Relaxed structures: P6/mmm CoSn(10-10) on Pnma Ru2Si(001)

4 cells of CoSn(10-10) on 4 of Ru2Si(001), with [1-213] along [1-10]; the film is strained by −1.0% and −2.6% in the plane and +1.5% along its normal. The learned potential PET-MAD placed the film on the substrate, for up to three pairs of terminations. DFT then relaxed up to 6 Å on each side of the interface, with the rest of the substrate held and the rest of the film rigid, and the same atoms of each slab alone.

The interface (36 Co, 64 Ru, 32 Si and 36 Sn atoms), relaxed in r2SCAN+rVV10:
168
Lattice="4.0035 5.2604 0 -12.0105 5.2604 0 0 0 40.32" pbc="T T F"
Ru -9.009 4.013 6.565
Ru -5.005 4.013 6.565
Ru -1.002 4.013 6.565
Ru 3.002 4.013 6.565
Si -1.003 1.542 6.678
Si -9.01 6.802 6.678
Si -5.007 6.802 6.678
Si -1.003 6.802 6.678
Ru -11.007 5.18 7.341
Ru -7.004 5.18 7.341
Ru -3 5.18 7.341
Ru 1.004 5.18 7.341
Ru -3.005 2.482 7.838
Ru 0.998 2.482 7.838
Ru -7.009 7.742 7.838
Ru -3.005 7.742 7.838
Si -5.005 3.625 8.843
Si -1.001 3.625 8.843
Si -9.008 8.885 8.843
Si -5.005 8.885 8.843
Ru -1.002 0.874 9.019
Ru -9.009 6.134 9.019
Ru -5.005 6.134 9.019
Ru -1.002 6.134 9.019
Ru -7.006 4.379 9.9
Ru -3.003 4.379 9.9
Ru 1.001 4.379 9.9
Ru -7.006 9.64 9.9
Si -3.003 1.576 10.192
Si 1.001 1.576 10.192
Si -7.006 6.836 10.192
Si -3.003 6.836 10.192
Ru -5.006 2.708 11.068
Ru -1.002 2.708 11.068
Ru -9.009 7.969 11.068
Ru -5.006 7.969 11.068
Ru -9.008 5.334 11.595
Ru -5.004 5.334 11.595
Ru -1.001 5.334 11.595
Ru 3.003 5.334 11.595
Si -7.006 4.206 12.442
Si -3.003 4.206 12.442
Si 1.001 4.206 12.442
Si -7.006 9.467 12.442
Ru -3.003 1.753 12.68
Ru 1.001 1.753 12.68
Ru -7.006 7.013 12.68
Ru -3.003 7.013 12.68
Ru -5.004 3.508 13.648
Ru -1.001 3.508 13.648
Ru -9.008 8.768 13.648
Ru -5.004 8.768 13.648
Si -1.001 1.054 13.886
Si -9.008 6.314 13.886
Si -5.004 6.314 13.886
Si -1.001 6.314 13.886
Ru -11.01 5.186 14.733
Ru -7.006 5.186 14.733
Ru -3.003 5.186 14.733
Ru 1.001 5.186 14.733
Ru -3 2.552 15.211
Ru 1.008 2.577 15.238
Ru -3.053 7.798 15.301
Ru -6.932 7.848 15.374
Si -8.961 3.983 15.96
Si -5.019 3.45 16.179
Si -0.974 3.619 16.206
Si -9.011 8.981 16.192
Ru -4.995 5.931 16.282
Ru -1.051 6.102 16.428
Ru -9.022 6.288 16.416
Ru -1.001 0.948 16.455
Ru -3.04 4.265 17.305
Ru 1.004 4.412 17.343
Ru -6.984 9.871 17.281
Si -3.039 1.696 17.409
Ru -6.919 4.361 17.38
Si 0.968 1.831 17.554
Si -7.072 6.718 17.635
Si -3.017 6.772 17.597
Ru -5.123 7.981 17.982
Ru -5.12 2.751 18.644
Ru -8.984 8.028 18.595
Ru -1.072 2.796 18.668
Ru 3.07 5.346 18.991
Ru -4.699 5.557 19.001
Ru -8.807 5.202 19.064
Ru -1.756 5.436 19.281
Si -6.851 9.208 19.458
Si 0.976 3.828 19.609
Ru 0.821 6.213 19.584
Si -3.247 3.636 19.781
Si -6.485 4.269 19.845
Ru -10.95 6.441 19.882
Ru -6.821 6.974 20.067
Ru -4.286 7.975 20.324
Co -4.264 1.928 21.357
Sn -1.518 2.056 21.426
Co -5.222 5.584 21.495
Sn -8.638 8.481 21.534
Co -6.132 9.433 21.481
Co 0.846 2.908 21.582
Sn -2.691 6.301 21.583
Sn -7.852 5.187 21.808
Sn 0.288 5.019 22.696
Sn -10.751 6.139 22.913
Sn -4.702 3.689 22.988
Sn -5.647 7.543 22.953
Co -2.939 1.98 23.688
Co -0.42 2.636 23.748
Co 2.009 3.254 23.784
Co -1.389 6.614 23.795
Co -7.446 9.158 23.817
Co -9.013 4.595 23.945
Co -6.416 5.307 23.928
Co -3.932 5.925 23.854
Sn -2.137 4.286 24.503
Sn 2.758 5.569 24.503
Sn -8.241 6.906 24.606
Sn -3.171 8.234 24.573
Co -1.697 2.297 26.048
Sn 0.785 2.968 26.059
Co -7.707 4.931 26.12
Sn -5.175 5.599 26.125
Co -2.653 6.246 26.08
Sn -0.167 6.91 26.056
Co -8.74 8.891 26.079
Sn -6.232 9.523 26.126
Sn -2.197 4.276 27.593
Sn 2.808 5.591 27.593
Sn -8.202 6.906 27.593
Sn -3.198 8.221 27.593
Co -2.95 1.975 28.371
Co -0.446 2.633 28.372
Co 2.055 3.29 28.371
Co -8.955 4.605 28.371
Co -6.452 5.263 28.372
Co -3.95 5.92 28.371
Co -1.447 6.578 28.372
Co -7.453 9.208 28.372
Sn -4.699 3.619 29.182
Sn 0.306 4.934 29.182
Sn -10.704 6.249 29.182
Sn -5.699 7.564 29.182
Sn -1.698 2.295 30.6
Sn -7.704 4.925 30.6
Sn -2.699 6.24 30.6
Sn -8.705 8.87 30.6
Co 0.801 2.96 30.687
Co -5.204 5.59 30.687
Co -0.2 6.906 30.687
Co -6.205 9.536 30.687
Sn -4.703 3.617 32.31
Sn 0.302 4.932 32.31
Sn -10.708 6.247 32.31
Sn -5.703 7.562 32.31
Co -2.866 1.991 32.815
Co -0.535 2.611 32.816
Co 2.138 3.306 32.815
Co -8.871 4.621 32.815
Co -6.541 5.241 32.816
Co -3.867 5.936 32.815
Co -1.536 6.556 32.816
Co -7.542 9.187 32.816
Sn -2.2 4.276 33.82
Sn 2.805 5.591 33.82
Sn -8.205 6.906 33.82
Sn -3.2 8.221 33.82

The strained slab of P6/mmm CoSn(10-10) alone (36 Co and 36 Sn atoms), relaxed in r2SCAN+rVV10:
72
Lattice="4.0035 5.2604 0 -12.0105 5.2604 0 0 0 25.6" pbc="T T F"
Sn -1.709 2.325 6.683
Co 0.792 2.986 6.665
Sn -7.714 4.955 6.683
Co -5.213 5.616 6.665
Sn -2.71 6.271 6.683
Co -0.208 6.931 6.665
Sn -8.715 8.901 6.683
Co -6.214 9.561 6.665
Sn -4.712 3.643 7.983
Sn 0.292 4.958 7.983
Sn -10.718 6.273 7.983
Sn -5.713 7.588 7.983
Co -2.989 1.993 8.946
Co -0.43 2.662 8.946
Co 2.016 3.308 8.946
Co -8.994 4.623 8.946
Co -6.435 5.293 8.946
Co -3.99 5.939 8.946
Co -1.431 6.608 8.946
Co -7.436 9.238 8.946
Sn -2.21 4.301 9.648
Sn 2.794 5.616 9.648
Sn -8.215 6.931 9.648
Sn -3.211 8.246 9.648
Co -1.71 2.329 11.2
Sn 0.792 2.987 11.211
Co -7.715 4.959 11.2
Sn -5.213 5.618 11.211
Co -2.711 6.274 11.2
Sn -0.208 6.933 11.211
Co -8.716 8.904 11.2
Sn -6.214 9.563 11.211
Sn -2.208 4.303 12.707
Sn 2.796 5.618 12.707
Sn -8.213 6.933 12.707
Sn -3.209 8.248 12.707
Co -2.961 2.002 13.485
Co -0.458 2.66 13.486
Co 2.044 3.317 13.485
Co -8.966 4.632 13.485
Co -6.463 5.29 13.486
Co -3.962 5.947 13.485
Co -1.458 6.605 13.486
Co -7.464 9.235 13.486
Sn -4.71 3.646 14.296
Sn 0.294 4.961 14.296
Sn -10.715 6.276 14.296
Sn -5.711 7.591 14.296
Sn -1.71 2.321 15.714
Sn -7.715 4.952 15.714
Sn -2.711 6.267 15.714
Sn -8.716 8.897 15.714
Co 0.79 2.987 15.801
Co -5.215 5.617 15.801
Co -0.211 6.932 15.801
Co -6.216 9.562 15.801
Sn -4.714 3.644 17.424
Sn 0.291 4.959 17.424
Sn -10.719 6.274 17.424
Sn -5.715 7.589 17.424
Co -2.877 2.018 17.929
Co -0.547 2.638 17.93
Co 2.127 3.333 17.929
Co -8.883 4.648 17.929
Co -6.552 5.268 17.93
Co -3.878 5.963 17.929
Co -1.548 6.583 17.93
Co -7.553 9.213 17.93
Sn -2.211 4.303 18.934
Sn 2.793 5.618 18.934
Sn -8.216 6.933 18.934
Sn -3.212 8.248 18.934

The interface (36 Co, 64 Ru, 32 Si and 36 Sn atoms), relaxed in r2SCAN+rVV10:
168
Lattice="4.0035 5.2604 0 -12.0105 5.2604 0 0 0 40.32" pbc="T T F"
Ru -9.009 4.013 6.738
Ru -5.005 4.013 6.738
Ru -1.002 4.013 6.738
Ru 3.002 4.013 6.738
Si -1.003 1.542 6.851
Si -9.01 6.802 6.851
Si -5.007 6.802 6.851
Si -1.003 6.802 6.851
Ru -11.007 5.18 7.514
Ru -7.004 5.18 7.514
Ru -3 5.18 7.514
Ru 1.004 5.18 7.514
Ru -3.005 2.482 8.011
Ru 0.998 2.482 8.011
Ru -7.009 7.742 8.011
Ru -3.005 7.742 8.011
Si -5.005 3.625 9.016
Si -1.001 3.625 9.016
Si -9.008 8.885 9.016
Si -5.005 8.885 9.016
Ru -1.002 0.874 9.192
Ru -9.009 6.134 9.192
Ru -5.005 6.134 9.192
Ru -1.002 6.134 9.192
Ru -7.006 4.379 10.073
Ru -3.003 4.379 10.073
Ru 1.001 4.379 10.073
Ru -7.006 9.64 10.073
Si -3.003 1.576 10.365
Si 1.001 1.576 10.365
Si -7.006 6.836 10.365
Si -3.003 6.836 10.365
Ru -5.006 2.708 11.241
Ru -1.002 2.708 11.241
Ru -9.009 7.969 11.241
Ru -5.006 7.969 11.241
Ru -9.008 5.334 11.768
Ru -5.004 5.334 11.768
Ru -1.001 5.334 11.768
Ru 3.003 5.334 11.768
Si -7.006 4.206 12.615
Si -3.003 4.206 12.615
Si 1.001 4.206 12.615
Si -7.006 9.467 12.615
Ru -3.003 1.753 12.853
Ru 1.001 1.753 12.853
Ru -7.006 7.013 12.853
Ru -3.003 7.013 12.853
Ru -5.004 3.508 13.821
Ru -1.001 3.508 13.821
Ru -9.008 8.768 13.821
Ru -5.004 8.768 13.821
Si -1.001 1.054 14.059
Si -9.008 6.314 14.059
Si -5.004 6.314 14.059
Si -1.001 6.314 14.059
Ru -11.01 5.186 14.906
Ru -7.006 5.186 14.906
Ru -3.003 5.186 14.906
Ru 1.001 5.186 14.906
Ru -7.023 7.799 15.394
Ru -2.969 7.808 15.413
Ru -2.976 2.568 15.509
Ru 0.954 2.559 15.453
Si -9.082 8.929 16.249
Si -5.055 9.037 16.183
Si -1.036 3.798 16.34
Si -4.93 3.656 16.362
Ru -4.993 6.162 16.532
Ru -1.013 0.857 16.563
Ru -9.023 6.194 16.62
Ru -0.961 6.203 16.664
Ru -6.99 4.342 17.358
Ru -7.093 9.585 17.389
Ru 1.007 4.381 17.582
Ru -3.043 4.524 17.638
Si -7.005 6.891 17.649
Si 0.97 1.582 17.726
Si -2.949 6.931 17.698
Si -2.981 1.551 17.861
Ru -4.932 8.132 18.452
Ru -1 2.731 18.609
Ru -9.01 8.105 18.61
Ru -5.026 2.798 18.819
Ru -5.459 5.405 19.11
Ru -0.934 5.277 19.32
Ru 3.205 5.434 19.282
Ru -8.264 5.636 19.35
Si -10.385 4.726 19.523
Si -7.09 3.525 19.853
Si -2.993 3.97 19.895
Ru -3.41 6.411 20.041
Ru -6.773 7.68 20.042
Si 1.26 4.376 20.092
Ru -10.639 7.027 20.154
Ru -2.948 1.643 20.334
Sn -0.698 2.766 21.343
Co -4.629 4.026 21.484
Sn -1.392 6.92 21.503
Sn -6.653 5.527 21.611
Sn -7.816 9.399 21.649
Co -8.675 7.009 21.975
Co -2.302 4.607 22.068
Co 0.146 5.055 22.109
Co 2.499 5.746 22.182
Co -3.313 8.432 22.167
Co -11.038 6.383 22.516
Co -6.032 7.766 22.459
Sn -4.105 6.167 22.932
Sn -3.067 2.282 23.046
Sn -9.169 4.77 23.033
Sn 1.759 3.432 23.081
Sn -6.168 3.482 24.545
Co -3.698 4.184 24.465
Sn -1.185 4.864 24.509
Co 1.29 5.486 24.495
Sn -0.211 0.849 24.634
Co -9.618 6.771 24.562
Sn -7.179 7.425 24.615
Co -4.62 8.084 24.56
Sn -4.162 6.118 26.049
Sn -3.172 2.191 26.06
Sn 1.841 3.502 26.067
Sn -9.157 4.802 26.067
Co -4.915 3.824 26.839
Co -2.411 4.482 26.84
Co 0.09 5.139 26.839
Co 2.593 5.797 26.84
Co -10.92 6.454 26.839
Co -8.417 7.112 26.84
Co -5.916 7.769 26.839
Co -3.412 8.427 26.84
Sn -0.658 2.837 27.62
Sn -6.663 5.467 27.62
Sn -1.659 6.782 27.62
Sn -7.664 9.412 27.62
Co -0.161 0.864 29.124
Co -6.166 3.494 29.124
Sn -3.661 4.141 29.112
Co -1.162 4.809 29.124
Sn 1.343 5.457 29.112
Sn -9.667 6.772 29.112
Co -7.167 7.439 29.124
Sn -4.662 8.087 29.112
Sn -0.662 2.836 30.664
Sn -6.668 5.466 30.664
Sn -1.663 6.781 30.664
Sn -7.669 9.411 30.664
Co -4.887 3.828 31.381
Co -2.444 4.473 31.383
Co 0.117 5.143 31.381
Co 2.561 5.789 31.383
Co -10.893 6.458 31.381
Co -8.449 7.104 31.383
Co -5.888 7.773 31.381
Co -3.445 8.419 31.383
Sn -3.165 2.177 32.323
Sn 1.84 3.492 32.323
Sn -9.17 4.807 32.323
Sn -4.165 6.122 32.323
Sn -0.157 0.852 33.648
Sn -6.163 3.482 33.648
Sn -1.158 4.797 33.648
Sn -7.164 7.428 33.648
Co -3.663 4.15 33.659
Co 1.341 5.465 33.659
Co -9.669 6.78 33.659
Co -4.664 8.095 33.659

The strained slab of P6/mmm CoSn(10-10) alone (36 Co and 36 Sn atoms), relaxed in r2SCAN+rVV10:
72
Lattice="4.0035 5.2604 0 -12.0105 5.2604 0 0 0 25.6" pbc="T T F"
Sn -0.694 2.757 6.703
Sn -6.699 5.387 6.703
Sn -1.695 6.702 6.703
Sn -7.7 9.332 6.703
Co -5.055 3.718 7.694
Co -2.339 4.426 7.694
Co -0.051 5.033 7.694
Co 2.666 5.741 7.694
Co -11.06 6.348 7.694
Co -8.344 7.056 7.694
Co -6.056 7.664 7.694
Co -3.34 8.371 7.694
Sn -3.196 2.099 8.163
Sn 1.808 3.415 8.163
Sn -9.202 4.73 8.163
Sn -4.197 6.045 8.163
Co -3.696 4.072 9.774
Co 1.308 5.387 9.774
Co -9.702 6.702 9.774
Co -4.697 8.017 9.774
Sn -0.194 0.785 9.921
Sn -6.199 3.415 9.921
Sn -1.194 4.73 9.921
Sn -7.2 7.36 9.921
Sn -3.195 2.1 11.292
Sn 1.81 3.415 11.292
Sn -9.2 4.73 11.292
Sn -4.196 6.045 11.292
Co -4.948 3.744 12.115
Co -2.445 4.402 12.116
Co 0.056 5.059 12.115
Co 2.56 5.717 12.116
Co -10.953 6.374 12.115
Co -8.45 7.032 12.116
Co -5.949 7.689 12.115
Co -3.446 8.347 12.116
Sn -0.691 2.757 12.896
Sn -6.697 5.387 12.896
Sn -1.692 6.702 12.896
Sn -7.697 9.332 12.896
Co -0.194 0.784 14.4
Co -6.2 3.414 14.4
Sn -3.695 4.062 14.388
Co -1.195 4.729 14.4
Sn 1.31 5.377 14.388
Sn -9.7 6.692 14.388
Co -7.201 7.359 14.4
Sn -4.696 8.007 14.388
Sn -0.696 2.756 15.94
Sn -6.701 5.386 15.94
Sn -1.697 6.701 15.94
Sn -7.702 9.331 15.94
Co -4.921 3.748 16.657
Co -2.477 4.394 16.659
Co 0.084 5.063 16.657
Co 2.527 5.709 16.659
Co -10.926 6.378 16.657
Co -8.483 7.024 16.659
Co -5.922 7.693 16.657
Co -3.478 8.339 16.659
Sn -3.198 2.097 17.599
Sn 1.806 3.412 17.599
Sn -9.203 4.727 17.599
Sn -4.199 6.042 17.599
Sn -0.191 0.772 18.924
Sn -6.196 3.402 18.924
Co -3.697 4.07 18.935
Sn -1.192 4.717 18.924
Co 1.308 5.385 18.935
Co -9.702 6.7 18.935
Sn -7.197 7.348 18.924
Co -4.698 8.015 18.935
